Relaxed structures from a DFT study of the aqueous cleavage of the Ge-O bond of Ge(OH)2F-OSiH3 (a cluster model of SiGe's oxide) by H3PO4; 3 further explicit waters

They can include metastable forms and fragments. Learned potentials proposed many of the starting structures.

The reactants' complex (1 F, 1 Ge, 14 H, 10 O, 1 P and 1 Si atoms, singlet), relaxed in B3LYP-D4 in a continuum of water:
28
pbc="F F F"
O 2.294 1.028 1.425
Ge 1.369 -0.402 1.841
O 1.603 -1.84 0.872
F 1.895 -0.856 3.451
O -0.357 -0.039 2.006
Si -1.276 1.345 2.147
O -1.563 -2.164 -1.258
P -0.685 -1.015 -1.834
O -1.315 0.3 -1.281
O 0.782 -1.149 -1.592
O -0.912 -1.077 -3.401
O 2.306 1.095 -1.265
O -0.007 2.472 -1.615
O -1.857 -2.279 1.272
H 2.385 1.111 0.434
H 1.314 -1.67 -0.066
H -1.266 1.799 3.557
H -2.649 0.98 1.737
H -0.734 2.414 1.279
H -1.832 -0.954 -3.695
H -0.793 1.179 -1.419
H -1.323 -1.535 1.629
H 1.856 0.239 -1.477
H 3.122 1.118 -1.787
H 0.922 2.147 -1.514
H -0.158 3.057 -0.856
H -1.458 -3.082 1.642
H -1.663 -2.22 -0.232

The products' complex (1 F, 1 Ge, 14 H, 10 O, 1 P and 1 Si atoms, singlet), relaxed in B3LYP-D4 in a continuum of water:
28
pbc="F F F"
O 1.067 -3.615 -0.918
Ge 0.066 -2.224 -0.392
O 0.125 -1.641 1.296
F -1.364 -3.32 0.036
O -1.509 1.652 0.84
Si -2.792 0.76 1.429
O 2.139 0.346 1.03
P 2.284 0.145 -0.456
O 3.834 0.018 -0.746
O 1.832 1.398 -1.288
O 1.561 -1.092 -0.978
O -0.934 -1.363 -1.631
O -0.742 1.28 -1.656
O 0.675 2.076 2.039
H 0.564 -4.436 -0.793
H 0.823 -0.967 1.418
H -2.981 -0.455 0.605
H -2.459 0.41 2.827
H -4.028 1.578 1.398
H 1.339 1.378 1.605
H 4.077 -0.144 -1.675
H 0.994 2.974 1.837
H -0.875 0.292 -1.747
H -1.842 -1.705 -1.611
H -1.168 1.702 -2.418
H 0.838 1.426 -1.487
H -1.281 1.582 -0.133
H -0.24 1.945 1.568

An intermediate (1 F, 1 Ge, 14 H, 10 O, 1 P and 1 Si atoms, singlet), relaxed in B3LYP-D4 in a continuum of water:
28
pbc="F F F"
O 2.043 -1.682 0.421
Ge 1.346 -0.216 -0.35
O 1.825 1.454 0.112
F 2.638 -0.253 -1.682
O 0.047 -0.436 -1.585
Si 0.181 -0.601 -3.237
O 0.064 -0.139 1.061
P -1.426 -0.443 1.287
O -2.132 -0.39 -0.13
O -2.106 0.498 2.234
O -1.581 -1.896 1.854
O 0.107 -3.563 0.851
O -1.603 2.933 2.138
O -0.176 3.274 0.113
H 2.809 -1.994 -0.088
H 2.561 1.755 -0.446
H -1.211 -0.754 -3.722
H 0.965 -1.804 -3.595
H 0.786 0.604 -3.849
H -0.699 3.108 -0.688
H -0.94 -2.592 1.46
H -1.819 1.9 2.2
H 0.884 -2.968 0.705
H 0.401 -4.224 1.497
H -1.082 3.181 2.922
H -0.993 3.08 1.284
H 0.561 2.606 0.093
H -1.45 -0.437 -0.859

An intermediate (1 F, 1 Ge, 14 H, 10 O, 1 P and 1 Si atoms, singlet), relaxed in B3LYP-D4 in a continuum of water:
28
pbc="F F F"
O 1.537 2.237 -0.951
Ge 1.035 0.614 -0.443
O 1.941 -0.361 0.753
F 1.85 -0.23 -1.872
O 0.156 1.436 1.131
Si 0.887 1.912 2.581
O -2.858 -0.674 -0.269
P -1.609 -1.056 -0.982
O -1.891 -1.437 -2.472
O -0.869 -2.3 -0.384
O -0.599 0.143 -1.024
O 0.336 -1.491 -3.791
O -2.327 1.551 1.147
O 0.162 -2.097 1.96
H 2.07 2.189 -1.762
H 2.62 -0.905 0.32
H 0.049 3.002 3.124
H 2.246 2.383 2.255
H 0.927 0.772 3.521
H -2.655 2.329 0.669
H -1.044 -1.51 -3.039
H -0.529 -2.225 0.58
H 0.682 -2.387 -3.925
H 0.95 -1.069 -3.15
H 0.874 -1.466 1.706
H -2.637 0.759 0.628
H -0.392 -1.618 2.597
H -0.912 1.499 1.092

A reactant or product on its own (1 F, 1 Ge, 4 H, 6 O and 1 P atoms, singlet), relaxed in B3LYP-D4 in a continuum of water:
13
pbc="F F F"
O 0.887 -2.115 1.267
P 0.59 -0.577 1.153
O 1.812 0.172 0.797
O -0.071 -0.242 2.543
O -0.567 -0.39 0.095
Ge -0.504 0.392 -1.521
O -1.94 1.34 -1.822
O 1.04 1.193 -1.724
F -0.667 -0.933 -2.645
H 1.606 0.98 -0.946
H -0.403 0.669 2.649
H -1.926 2.201 -1.369
H 0.143 -2.691 1.522
